Relaxed structures from a DFT study of interstitial H in a stack of amorphous Al2O3 between TiN(001) electrodes

They can include metastable forms and reference structures, such as a clean host or a free molecule. Learned potentials proposed many of the starting structures, and made any amorphous part.

A periodic cell (Al68HN65O102Ti65), relaxed in r2SCAN:
301
Lattice="10.79 0 0 0 10.79 0 0.0712 -0.8978 25.9764" pbc="T T T"
N 6.674 0.22 0.045
N 8.297 2.714 0.026
Ti 10.275 3.111 0.015
Ti 1.208 5.7 0.029
N 0.837 7.702 0.012
N 9.12 9.347 0.03
Ti 8.696 0.618 0.064
Ti 2.071 1.437 0.084
Ti 5.503 6.497 0.065
N 7.477 6.908 0.078
Ti 9.509 7.317 0.05
Ti 2.902 8.16 0.096
Ti 7.12 8.978 0.129
Ti 0.352 9.698 0.117
Ti 4.637 10.629 0.093
Ti 1.666 3.557 2.048
N 3.742 3.972 2.048
Ti 3.332 6.045 2.017
Ti 6.653 0.246 2.146
N 8.725 0.646 2.142
Ti 10.793 1.072 2.11
N 2.079 1.481 2.1
Ti 4.154 1.901 2.056
N 6.23 2.313 2.085
Ti 8.302 2.725 2.132
N 10.377 3.14 2.077
Ti 5.813 4.388 2.094
N 7.886 4.797 2.105
Ti 9.959 5.205 2.087
N 1.254 5.628 2.067
N 5.406 6.461 2.117
N 9.553 7.284 2.137
Ti 0.851 7.695 2.116
N 2.911 8.119 2.125
Ti 4.986 8.543 2.095
N 7.062 8.952 2.132
N 0.425 9.774 2.149
Ti 2.498 10.192 2.084
N 4.574 10.617 2.116
Ti 7.469 6.865 2.151
Ti 9.143 9.35 2.16
N 6.65 0.239 4.245
Ti 8.73 0.653 4.25
N 10.795 1.07 4.214
Ti 2.082 1.479 4.187
N 4.156 1.903 4.199
Ti 6.229 2.323 4.227
N 8.311 2.724 4.219
Ti 10.381 3.147 4.196
N 1.664 3.558 4.193
Ti 3.742 3.971 4.188
N 5.814 4.383 4.205
Ti 7.884 4.795 4.229
N 9.967 5.209 4.199
Ti 1.265 5.637 4.198
N 3.325 6.041 4.204
Ti 5.389 6.443 4.22
N 7.481 6.873 4.247
N 0.834 7.696 4.246
Ti 2.905 8.113 4.216
N 4.99 8.532 4.223
Ti 0.425 9.769 4.231
N 2.497 10.195 4.203
Ti 4.562 10.622 4.218
Ti 9.563 7.281 4.25
Ti 7.076 8.949 4.269
N 9.139 9.365 4.265
N 4.569 -0.179 6.299
Ti 6.647 0.207 6.346
Ti 10.8 1.085 6.323
N 2.077 1.483 6.287
Ti 4.141 1.892 6.335
N 6.231 2.306 6.304
Ti 8.32 2.717 6.32
N 10.387 3.146 6.333
Ti 1.667 3.577 6.328
N 3.736 3.965 6.312
Ti 5.788 4.384 6.315
N 7.892 4.802 6.323
Ti 9.996 5.211 6.306
N 1.257 5.631 6.319
N 5.394 6.457 6.316
N 2.917 8.119 6.315
Ti 4.992 8.536 6.313
N 7.057 8.944 6.324
N 0.417 9.777 6.335
Ti 2.503 10.194 6.322
N 8.726 0.653 6.357
Ti 3.322 6.033 6.384
Ti 7.467 6.891 6.356
N 9.557 7.286 6.356
Ti 0.851 7.685 6.384
Ti 9.116 9.37 6.375
Ti 4.468 -0.16 8.318
Ti 2 1.394 8.319
Ti 6.294 2.401 8.321
Ti 7.906 4.756 8.345
Ti 5.423 6.32 8.329
Ti 7.127 8.968 8.331
Ti 8.809 0.724 8.398
Ti 10.302 3.189 8.417
Ti 3.794 3.949 8.383
N 9.964 5.233 8.407
Ti 1.222 5.655 8.365
Ti 9.585 7.226 8.365
Ti 2.832 8.201 8.354
Ti 0.442 9.789 8.362
N 6.644 0.229 8.542
N 10.788 1.076 8.486
N 4.151 1.885 8.499
N 8.32 2.731 8.497
N 1.649 3.567 8.498
N 5.836 4.362 8.474
N 4.98 8.544 8.512
N 2.467 10.203 8.471
N 3.357 6.052 8.613
N 7.476 6.869 8.605
N 9.145 9.352 8.608
N 0.811 7.695 8.676
H 5.13 8.397 9.509
Al 6.578 0.359 10.423
Al 4.125 1.901 10.44
Al 1.647 3.411 10.414
O 4.653 -0.066 10.468
O 2.151 1.54 10.46
O 6.1 2.214 10.486
O 10.613 3.573 10.503
O 3.51 3.7 10.475
Al 3.465 6.298 10.502
Al 7.242 6.837 10.508
O 7.217 8.819 10.526
O 8.521 0.349 10.61
O 7.869 5.014 10.629
O 5.402 6.521 10.625
O 2.896 8.121 10.562
Al 9.129 9.33 10.6
O 0.279 9.592 10.637
Al 0.833 7.752 10.719
O 1.537 5.924 10.751
O 9.642 7.488 10.894
Al 1.192 0.218 11.215
Al 6.832 3.645 11.296
Al 9.377 4.35 11.445
Al 3.775 9.437 11.422
O 8.353 2.905 11.94
O 10.712 1.131 12.066
Al 8.9 1.203 12.138
O 6.634 0.057 12.206
O 1.639 3.466 12.227
O 4.343 1.853 12.254
O 3.56 6.05 12.299
Al 6.86 9.012 12.347
O 2.452 10.295 12.259
O 7.265 7.101 12.387
O 5.053 8.651 12.444
O 5.953 4.589 12.548
Al 5.352 6.431 12.53
Al 1.81 5.877 12.556
O 8.731 9.177 12.557
O 0.941 7.523 12.688
O 9.764 5.451 12.842
Al 9.17 7.267 12.776
Al 3.118 2.823 12.936
Al 0.601 2.303 13.148
Al 5.538 0.954 13.235
O 2.073 1.643 13.833
O 8.864 0.65 13.861
O 1.481 5.032 14.041
Al 2.675 -0.139 14.119
O 4.497 -0.087 14.144
O 6.401 2.174 14.07
Al 5.708 3.713 14.056
O 10.118 2.957 14.172
O 3.913 3.692 14.242
O 5.183 6.995 14.284
Al 1.303 8.295 14.273
O 2.97 8.779 14.36
Al 4.768 8.819 14.388
Al 8.608 9.692 14.366
Al 10.593 4.681 14.486
O 6.786 9.414 14.518
O 9.294 7.971 14.594
O 0.778 9.989 14.674
Al 9.095 1.689 15.284
Al 2.616 4.085 15.449
O 6.263 4.75 15.379
O 9.402 5.459 15.548
Al 4.928 5.951 15.624
O 0.871 7.169 15.555
O 3.205 5.667 15.938
O 2.669 0.482 15.967
O 0.922 3.966 16.046
Al 9.947 7.137 16.128
O 8.391 -0.118 16.152
Al 0.958 0.09 16.164
Al 7.929 4.722 16.181
Al 6.437 10.085 16.247
O 8.11 2.887 16.287
O 4.908 9.069 16.291
O 10.569 1.435 16.371
O 5.803 1.015 16.629
Al 4.013 1.329 16.746
O 3.468 3.053 16.842
Al 1.816 6.246 16.934
O 5.173 6.534 17.238
O 9.869 8.608 17.247
Al 0.354 2.886 17.277
Al 6.813 2.256 17.419
Al 4.199 8.014 17.535
O 7.748 5.722 17.557
O 2.445 7.816 17.637
O 1.067 -0.596 17.807
O 0.182 6.543 17.762
O 7.056 9.429 17.849
Al 8.78 9.888 17.776
O 6.004 3.656 18.123
Al 0.739 8.396 18.114
Al 6.193 5.454 18.217
O 1.935 4.959 18.277
O 3.831 0.745 18.388
O 1.533 2.205 18.401
O 10.067 3.774 18.378
Al 2.859 3.486 18.576
Al 2.088 0.551 18.676
O 7.902 1.49 18.7
Al 0.22 5.275 19.089
O 4.763 8.097 19.202
Al 8.919 2.838 19.352
Al 6.309 8.89 19.364
O 9.274 9.963 19.52
O 5.469 5.51 19.822
O 0.477 8.321 19.875
O 9.642 6.17 20.027
O 5.734 1.911 20.077
O 3.743 3.32 20.095
O 7.756 3.882 20.131
O 5.76 -0.474 20.176
Al 4.325 0.74 20.206
Al 6.991 0.783 20.198
Al 5.701 3.684 20.156
O 7.545 7.989 20.181
Al 9.436 8.01 20.245
O 2.485 0.232 20.279
O 10.016 1.946 20.42
Al 4.504 6.842 20.519
O 0.913 4.473 20.604
O 2.778 6.73 20.687
Al 9.659 0.246 20.933
Al 8.652 5.114 21.049
Al 1.716 8.039 21.144
Al 0.204 3.058 21.491
O 7.986 0.368 21.576
Al 1.649 5.416 21.944
O 5.361 7.563 21.878
O 0.176 0.039 22.025
Al 2.028 0.378 21.975
O 3.995 1.11 21.982
O 1.735 2.318 22.042
Al 3.776 3.096 22.03
O 5.568 3.702 21.984
Al 7.277 7.688 21.976
O 9.165 8.195 22.003
O 9.662 4.09 22.066
O 7.488 5.908 22.064
O 2.384 9.319 22.097
O 0.824 6.948 22.23
O 3.228 4.834 22.448
Al 6.606 4.672 23.066
Al 10.349 7.67 23.228
Al 7.409 -0.202 23.281
O 6.838 8.825 23.337
O 0.955 4.414 23.561
Al 5.067 8.159 23.6
Al 4.426 0.885 23.785
O 6.214 0.971 23.826
O 3.568 2.648 23.845
Al 9.791 4.492 23.845
Al 10.732 0.129 23.884
O 1.994 0.357 23.858
O 10.685 2.018 23.926
Al 1.629 2.65 23.914
Al 3.731 5.632 23.921
O 5.485 5.71 23.942
O 3.311 7.398 23.858
Al 2.463 9.199 23.902
O 4.298 9.78 23.903
O 8.973 -0.224 24.014
O 7.973 4.045 23.986
O 9.655 6.29 24.005
O 0.512 8.984 24
N 3.385 5.17 25.715
N 4.235 0.974 25.831
N 10.021 4.292 25.829
N 5.134 7.708 25.815
N 0.073 0.147 25.931
N 1.731 2.655 25.86
N 5.887 3.49 25.926
N 2.544 9.274 25.895
Ti 6.373 1.406 25.96
Ti 3.898 3.059 25.96
Ti 7.887 3.874 25.964

A periodic cell (Al68HN65O102Ti65), relaxed in r2SCAN:
301
Lattice="10.79 0 0 0 10.79 0 0.0712 -0.8978 25.9764" pbc="T T T"
N 6.678 0.218 0.043
N 8.297 2.709 0.024
Ti 10.279 3.105 0.017
Ti 1.21 5.692 0.029
Ti 9.513 7.313 0.048
N 0.837 7.698 0.013
N 9.124 9.342 0.031
Ti 8.699 0.614 0.065
Ti 2.072 1.434 0.085
Ti 5.504 6.492 0.06
N 7.482 6.902 0.076
Ti 2.902 8.154 0.094
Ti 7.123 8.974 0.129
Ti 0.353 9.695 0.117
Ti 4.64 10.626 0.092
Ti 1.663 3.55 2.042
N 3.743 3.966 2.042
Ti 3.335 6.037 2.009
Ti 6.653 0.241 2.146
N 8.729 0.641 2.142
Ti 0.008 1.07 2.104
N 2.08 1.476 2.102
Ti 4.15 1.896 2.056
N 6.232 2.307 2.081
Ti 8.31 2.719 2.13
N 10.379 3.134 2.079
Ti 5.82 4.383 2.09
N 7.889 4.79 2.104
Ti 9.959 5.196 2.08
N 1.255 5.622 2.067
N 5.409 6.456 2.11
Ti 7.473 6.86 2.147
N 9.555 7.277 2.135
Ti 0.855 7.687 2.117
N 2.914 8.113 2.122
Ti 4.988 8.536 2.085
N 7.064 8.947 2.128
N 0.429 9.768 2.149
Ti 2.501 10.186 2.084
N 4.576 10.612 2.114
Ti 9.146 9.347 2.167
N 6.653 0.23 4.245
N 10.796 1.059 4.218
Ti 2.082 1.472 4.185
N 4.16 1.892 4.198
Ti 6.235 2.31 4.226
N 8.311 2.717 4.218
Ti 10.383 3.137 4.196
N 1.668 3.548 4.189
Ti 3.742 3.964 4.189
N 5.817 4.377 4.197
Ti 7.89 4.788 4.225
N 9.97 5.204 4.196
Ti 1.266 5.626 4.201
N 3.327 6.034 4.195
Ti 5.388 6.446 4.207
N 7.483 6.867 4.241
N 0.839 7.691 4.248
Ti 2.918 8.108 4.208
N 4.992 8.527 4.2
Ti 0.431 9.766 4.234
N 2.501 10.186 4.204
Ti 4.564 10.608 4.209
Ti 8.734 0.648 4.252
Ti 9.564 7.273 4.254
Ti 7.064 8.941 4.258
N 9.138 9.358 4.271
N 4.568 -0.189 6.304
Ti 6.65 0.21 6.345
Ti 10.8 1.059 6.34
N 2.082 1.468 6.287
Ti 4.151 1.899 6.328
N 6.235 2.298 6.302
Ti 8.313 2.709 6.323
N 10.387 3.138 6.333
Ti 1.675 3.561 6.327
N 3.737 3.955 6.274
Ti 5.79 4.367 6.305
N 7.897 4.795 6.318
Ti 9.999 5.216 6.307
N 1.258 5.621 6.311
N 5.402 6.447 6.29
Ti 7.486 6.888 6.345
N 9.559 7.281 6.349
N 2.915 8.103 6.325
Ti 4.986 8.523 6.327
N 7.063 8.942 6.332
N 0.425 9.765 6.339
Ti 2.495 10.181 6.329
N 8.726 0.644 6.36
Ti 3.322 6.012 6.371
Ti 0.841 7.679 6.374
Ti 9.137 9.36 6.371
Ti 4.494 -0.246 8.33
Ti 2.013 1.386 8.315
Ti 6.303 2.384 8.321
Ti 3.804 3.939 8.303
Ti 7.908 4.754 8.337
Ti 1.203 5.639 8.344
Ti 5.431 6.403 8.287
Ti 8.81 0.71 8.4
Ti 10.296 3.173 8.405
N 9.963 5.229 8.408
Ti 9.581 7.229 8.355
Ti 2.965 8.18 8.388
Ti 6.984 8.931 8.352
Ti 0.462 9.777 8.364
N 6.642 0.227 8.542
N 10.798 1.056 8.512
N 4.153 1.885 8.513
N 8.314 2.726 8.498
N 1.652 3.555 8.504
N 5.832 4.374 8.467
N 4.994 8.504 8.476
N 2.48 10.186 8.476
N 3.368 6.015 8.621
N 7.491 6.87 8.608
N 9.139 9.341 8.606
N 0.833 7.68 8.703
H 5.201 7.507 10.332
Al 6.591 0.312 10.423
Al 4.148 1.866 10.43
Al 1.603 3.379 10.412
O 4.659 -0.039 10.492
O 2.182 1.56 10.464
O 6.097 2.215 10.493
O 10.596 3.563 10.515
O 3.489 3.861 10.47
Al 3.409 5.73 10.487
Al 7.532 6.882 10.531
O 7.168 8.898 10.547
O 8.525 0.352 10.61
O 7.883 5.011 10.643
O 5.465 6.601 10.612
O 2.876 8.209 10.569
Al 9.108 9.33 10.58
Al 1.088 7.82 10.67
O 0.26 9.544 10.662
O 1.548 5.892 10.785
O 9.333 7.43 10.874
Al 1.18 0.215 11.183
Al 6.842 3.642 11.29
Al 3.768 9.469 11.422
Al 9.379 4.35 11.467
O 8.351 2.905 11.956
O 10.706 1.117 12.056
Al 8.886 1.195 12.14
O 6.642 0.088 12.226
O 4.327 1.904 12.244
O 1.64 3.418 12.222
O 3.598 6.038 12.27
O 2.44 10.335 12.263
O 7.223 7.127 12.434
O 5.043 8.646 12.44
Al 6.855 9.044 12.376
O 5.939 4.629 12.51
Al 1.836 5.959 12.584
Al 5.365 6.505 12.574
O 8.729 9.187 12.581
O 0.95 7.565 12.663
Al 9.117 7.279 12.817
O 9.746 5.473 12.857
Al 3.09 2.805 12.988
Al 0.587 2.286 13.144
Al 5.528 0.99 13.225
O 8.863 0.667 13.874
O 2.048 1.647 13.881
Al 5.699 3.754 14.027
O 1.488 5.048 14.017
Al 2.659 -0.128 14.122
O 4.484 -0.065 14.123
O 6.387 2.214 14.053
O 10.118 2.973 14.164
O 3.908 3.703 14.252
O 5.151 7.026 14.312
Al 1.28 8.32 14.276
O 2.954 8.797 14.358
Al 4.753 8.85 14.405
Al 8.604 9.709 14.389
Al 10.601 4.699 14.476
O 6.77 9.426 14.515
O 9.277 7.976 14.616
O 0.757 10.004 14.684
Al 9.104 1.727 15.273
O 6.263 4.781 15.356
Al 2.625 4.087 15.47
O 0.862 7.173 15.545
O 9.406 5.459 15.55
Al 4.924 5.965 15.642
O 3.202 5.675 15.943
O 2.67 0.474 15.978
O 0.924 3.975 16.034
Al 9.942 7.135 16.144
O 8.382 -0.139 16.155
Al 0.952 0.105 16.174
Al 7.923 4.734 16.175
O 8.104 2.9 16.279
O 4.898 9.093 16.298
Al 6.44 10.092 16.258
O 10.563 1.452 16.37
O 5.804 1.024 16.626
Al 4.014 1.329 16.752
O 3.467 3.056 16.848
Al 1.812 6.257 16.936
O 5.17 6.55 17.25
Al 0.357 2.902 17.275
O 9.866 8.608 17.258
Al 6.813 2.266 17.421
O 7.746 5.746 17.543
Al 4.195 8.032 17.547
O 2.44 7.828 17.634
O 1.056 -0.585 17.813
O 0.182 6.546 17.762
Al 8.773 9.884 17.786
O 7.047 9.431 17.86
O 6.008 3.675 18.109
Al 0.734 8.406 18.123
Al 6.2 5.471 18.224
O 1.93 4.96 18.272
O 3.831 0.745 18.39
O 1.533 2.21 18.397
O 10.066 3.782 18.375
Al 2.855 3.491 18.584
Al 2.086 0.556 18.681
O 7.907 1.495 18.695
Al 0.219 5.278 19.095
O 4.758 8.108 19.212
Al 8.925 2.84 19.354
Al 6.306 8.894 19.38
O 9.269 9.963 19.525
O 5.471 5.516 19.825
O 0.475 8.322 19.88
O 9.64 6.171 20.026
O 5.735 1.917 20.055
O 3.746 3.325 20.094
O 7.756 3.887 20.122
O 5.762 -0.467 20.185
Al 4.327 0.742 20.208
Al 6.992 0.792 20.2
Al 5.7 3.69 20.156
O 7.543 7.987 20.185
O 2.487 0.233 20.28
Al 9.434 8.011 20.251
O 10.019 1.946 20.421
Al 4.502 6.845 20.527
O 0.911 4.468 20.604
O 2.777 6.732 20.676
Al 9.658 0.248 20.937
Al 8.65 5.115 21.049
Al 1.716 8.034 21.148
Al 0.203 3.055 21.505
O 7.986 0.375 21.578
O 5.361 7.563 21.884
O 0.178 0.035 22.023
Al 2.027 0.374 21.975
O 4.003 1.113 21.979
O 1.741 2.313 22.037
Al 3.776 3.095 22.032
O 5.57 3.697 21.98
Al 1.638 5.403 21.956
Al 7.276 7.686 21.983
O 9.165 8.192 22.006
O 9.656 4.088 22.062
O 7.486 5.905 22.064
O 2.385 9.317 22.096
O 0.824 6.943 22.23
O 3.229 4.834 22.443
Al 6.607 4.666 23.067
Al 10.35 7.667 23.231
Al 7.41 -0.204 23.285
O 6.841 8.824 23.34
O 0.952 4.403 23.543
Al 5.071 8.154 23.615
Al 4.428 0.881 23.787
O 6.215 0.97 23.825
O 3.57 2.646 23.842
Al 9.787 4.486 23.844
Al 10.733 0.125 23.884
O 1.996 0.359 23.855
O 10.686 2.016 23.915
Al 1.632 2.638 23.912
Al 3.732 5.631 23.918
O 5.485 5.702 23.938
O 3.308 7.395 23.855
Al 2.467 9.195 23.902
O 4.299 9.778 23.901
O 8.975 -0.228 24.012
O 7.974 4.038 23.983
O 9.656 6.285 24.002
O 0.515 8.981 23.998
N 3.386 5.164 25.709
N 4.238 0.972 25.83
N 10.024 4.289 25.824
N 5.14 7.707 25.794
N 0.074 0.142 25.927
N 1.733 2.65 25.855
N 5.889 3.484 25.922
N 2.545 9.271 25.893
Ti 6.378 1.403 25.957
Ti 3.902 3.056 25.954
Ti 7.891 3.87 25.966

A periodic cell (Al68HN65O102Ti65), relaxed in r2SCAN:
301
Lattice="10.79 0 0 0 10.79 0 0.0712 -0.8978 25.9764" pbc="T T T"
N 6.674 0.218 0.045
N 8.297 2.712 0.025
Ti 10.274 3.108 0.014
Ti 1.209 5.699 0.028
Ti 9.51 7.317 0.05
N 0.837 7.701 0.011
N 9.12 9.345 0.031
Ti 8.697 0.616 0.065
Ti 2.071 1.435 0.084
Ti 5.503 6.497 0.064
N 7.478 6.907 0.077
Ti 2.902 8.158 0.097
Ti 7.121 8.977 0.129
Ti 0.352 9.697 0.118
Ti 4.638 10.627 0.093
Ti 1.666 3.556 2.046
N 3.743 3.97 2.043
Ti 3.333 6.043 2.016
Ti 6.652 0.244 2.147
N 8.725 0.644 2.143
Ti 10.793 1.07 2.108
N 2.08 1.479 2.1
Ti 4.154 1.899 2.051
N 6.23 2.311 2.083
Ti 8.302 2.723 2.131
N 10.377 3.138 2.076
Ti 5.815 4.386 2.091
N 7.886 4.796 2.103
Ti 9.959 5.203 2.087
N 1.254 5.627 2.066
N 5.407 6.46 2.115
N 9.554 7.282 2.137
Ti 0.852 7.694 2.115
N 2.912 8.118 2.126
Ti 4.987 8.542 2.094
N 7.063 8.95 2.133
Ti 2.499 10.19 2.088
N 4.574 10.615 2.118
Ti 7.47 6.863 2.15
Ti 9.143 9.349 2.162
N 0.426 9.772 2.151
N 6.651 0.236 4.247
N 10.795 1.068 4.216
Ti 2.083 1.476 4.185
N 4.156 1.899 4.197
Ti 6.23 2.319 4.225
N 8.312 2.722 4.218
Ti 10.381 3.144 4.196
N 1.663 3.556 4.188
Ti 3.742 3.969 4.185
N 5.816 4.381 4.197
Ti 7.887 4.793 4.225
N 9.968 5.207 4.198
Ti 1.265 5.636 4.195
N 3.326 6.041 4.199
Ti 5.39 6.444 4.218
N 7.483 6.872 4.246
N 0.835 7.695 4.248
Ti 2.906 8.112 4.216
N 4.991 8.531 4.226
Ti 0.426 9.767 4.233
N 2.498 10.192 4.207
Ti 4.564 10.618 4.221
Ti 8.731 0.651 4.251
Ti 9.564 7.28 4.251
Ti 7.074 8.947 4.272
N 9.14 9.363 4.268
N 4.569 -0.184 6.304
Ti 6.647 0.203 6.348
Ti 10.803 1.081 6.329
N 2.079 1.479 6.288
Ti 4.143 1.886 6.334
N 6.233 2.303 6.301
Ti 8.323 2.713 6.319
N 10.387 3.144 6.332
Ti 1.665 3.572 6.318
N 3.737 3.962 6.279
Ti 5.792 4.382 6.303
N 7.894 4.8 6.319
Ti 9.996 5.211 6.302
N 1.258 5.63 6.313
N 5.396 6.455 6.309
N 2.918 8.116 6.331
Ti 4.989 8.531 6.322
N 7.058 8.941 6.329
N 0.419 9.775 6.34
Ti 2.503 10.19 6.327
N 8.727 0.65 6.359
Ti 3.323 6.035 6.374
Ti 7.47 6.891 6.355
N 9.559 7.285 6.36
Ti 0.854 7.686 6.388
Ti 9.118 9.367 6.377
Ti 4.466 -0.164 8.328
Ti 2.002 1.408 8.321
Ti 6.297 2.4 8.315
Ti 3.794 3.94 8.315
Ti 7.908 4.753 8.34
Ti 5.424 6.323 8.321
Ti 7.123 8.963 8.339
Ti 8.81 0.723 8.4
Ti 10.302 3.186 8.415
N 9.966 5.229 8.404
Ti 1.225 5.655 8.354
Ti 9.591 7.222 8.373
Ti 2.838 8.181 8.398
Ti 0.449 9.788 8.37
N 6.644 0.229 8.545
N 10.792 1.076 8.496
N 4.151 1.897 8.512
N 8.321 2.73 8.496
N 1.652 3.571 8.497
N 5.837 4.361 8.453
N 4.982 8.539 8.532
N 2.468 10.207 8.473
N 3.362 6.03 8.592
N 7.48 6.863 8.603
N 9.145 9.349 8.606
N 0.813 7.687 8.677
H 5.097 8.347 9.527
Al 6.576 0.36 10.421
Al 4.128 1.897 10.44
Al 1.629 3.485 10.422
O 4.642 -0.056 10.477
O 2.189 1.599 10.459
O 6.092 2.224 10.489
O 10.605 3.574 10.512
O 3.522 3.883 10.451
Al 3.538 5.84 10.5
Al 7.239 6.817 10.503
O 7.214 8.808 10.518
O 8.518 0.345 10.609
O 7.875 5.006 10.628
O 5.411 6.434 10.615
O 2.811 8.167 10.562
Al 9.143 9.322 10.598
O 0.284 9.611 10.629
Al 0.927 7.783 10.713
O 1.571 5.828 10.757
O 9.653 7.492 10.898
Al 1.209 0.246 11.186
Al 6.835 3.646 11.309
Al 3.746 9.42 11.413
Al 9.374 4.353 11.453
O 8.355 2.902 11.944
O 10.721 1.138 12.05
Al 8.91 1.201 12.13
O 6.621 0.054 12.2
O 4.337 1.9 12.248
O 1.665 3.435 12.231
O 3.582 6.017 12.315
Al 6.855 9.01 12.33
O 2.452 10.331 12.259
O 7.258 7.102 12.38
O 5.047 8.629 12.425
Al 5.349 6.462 12.529
O 5.96 4.59 12.559
Al 1.833 5.902 12.565
O 8.721 9.18 12.553
O 0.966 7.524 12.679
O 9.757 5.456 12.846
Al 9.168 7.271 12.76
Al 3.104 2.798 13.003
Al 0.598 2.302 13.146
Al 5.531 0.963 13.221
O 8.87 0.651 13.855
O 2.051 1.638 13.874
O 1.482 5.029 14.031
Al 2.668 -0.145 14.12
O 4.49 -0.08 14.126
O 6.399 2.172 14.065
Al 5.713 3.716 14.062
O 10.117 2.963 14.168
O 3.918 3.679 14.278
O 5.187 7.006 14.29
Al 1.305 8.295 14.272
O 2.974 8.778 14.35
Al 4.773 8.827 14.385
Al 8.6 9.693 14.36
Al 10.594 4.69 14.48
O 6.776 9.418 14.514
O 9.297 7.976 14.585
O 0.785 9.987 14.677
Al 9.097 1.697 15.275
O 6.264 4.755 15.385
Al 2.619 4.087 15.474
O 9.403 5.463 15.548
O 0.871 7.166 15.55
Al 4.93 5.958 15.625
O 3.205 5.674 15.94
O 2.677 0.472 15.978
O 0.92 3.97 16.048
O 8.384 -0.124 16.146
Al 9.947 7.142 16.122
Al 0.961 0.093 16.166
Al 7.931 4.726 16.184
Al 6.438 10.089 16.247
O 8.111 2.889 16.284
O 4.905 9.079 16.289
O 10.568 1.436 16.368
O 5.802 1.019 16.63
Al 4.013 1.33 16.756
O 3.463 3.054 16.859
Al 1.814 6.253 16.937
O 5.174 6.541 17.239
O 9.868 8.611 17.242
Al 0.351 2.887 17.277
Al 6.814 2.259 17.418
Al 4.198 8.022 17.535
O 7.749 5.725 17.559
O 2.443 7.823 17.635
O 1.061 -0.592 17.81
O 0.182 6.548 17.762
O 7.053 9.431 17.85
Al 8.777 9.888 17.774
O 6.006 3.658 18.123
Al 0.735 8.4 18.116
Al 6.193 5.457 18.217
O 1.933 4.962 18.279
O 3.831 0.745 18.395
O 1.527 2.206 18.405
O 10.065 3.776 18.378
Al 2.851 3.489 18.588
Al 2.085 0.552 18.679
O 7.902 1.49 18.699
Al 0.217 5.277 19.089
O 4.761 8.101 19.202
Al 8.918 2.838 19.353
Al 6.308 8.891 19.365
O 9.272 9.962 19.517
O 5.467 5.51 19.821
O 0.475 8.322 19.876
O 9.64 6.17 20.027
O 5.733 1.911 20.076
O 3.742 3.321 20.1
O 7.755 3.882 20.132
O 5.76 -0.474 20.179
Al 4.325 0.739 20.209
Al 6.99 0.784 20.199
Al 5.702 3.685 20.157
O 7.543 7.988 20.181
Al 9.434 8.011 20.245
O 2.483 0.23 20.281
O 10.015 1.944 20.419
Al 4.503 6.843 20.518
O 0.912 4.471 20.603
O 2.777 6.731 20.684
Al 9.658 0.244 20.932
Al 8.651 5.114 21.049
Al 1.715 8.038 21.144
Al 0.202 3.056 21.491
O 7.986 0.367 21.576
Al 1.646 5.412 21.947
O 5.36 7.563 21.877
O 0.175 0.036 22.024
Al 2.026 0.376 21.976
O 3.995 1.109 21.983
O 1.733 2.316 22.041
Al 3.777 3.097 22.032
O 5.568 3.702 21.984
Al 7.276 7.688 21.976
O 9.164 8.195 22.003
O 9.662 4.089 22.065
O 7.488 5.908 22.064
O 2.383 9.317 22.098
O 0.823 6.946 22.23
O 3.228 4.834 22.448
Al 6.606 4.673 23.066
Al 10.348 7.669 23.228
Al 7.41 -0.204 23.281
O 6.838 8.823 23.338
O 0.954 4.412 23.558
Al 5.067 8.157 23.601
Al 4.426 0.882 23.785
O 6.214 0.969 23.825
O 3.567 2.647 23.844
Al 9.79 4.491 23.844
Al 10.731 0.127 23.884
O 1.992 0.356 23.858
O 10.684 2.017 23.925
Al 1.628 2.647 23.913
Al 3.731 5.633 23.92
O 5.485 5.711 23.941
O 3.31 7.398 23.859
Al 2.463 9.197 23.902
O 4.298 9.778 23.903
O 8.973 -0.227 24.014
O 7.973 4.044 23.985
O 9.655 6.29 24.005
O 0.512 8.982 24
N 3.385 5.168 25.713
N 4.235 0.973 25.829
N 10.021 4.291 25.828
N 5.134 7.706 25.815
N 0.073 0.145 25.931
N 1.73 2.653 25.859
N 5.887 3.489 25.923
N 2.544 9.273 25.897
Ti 6.373 1.404 25.958
Ti 3.899 3.057 25.956
Ti 7.887 3.873 25.964
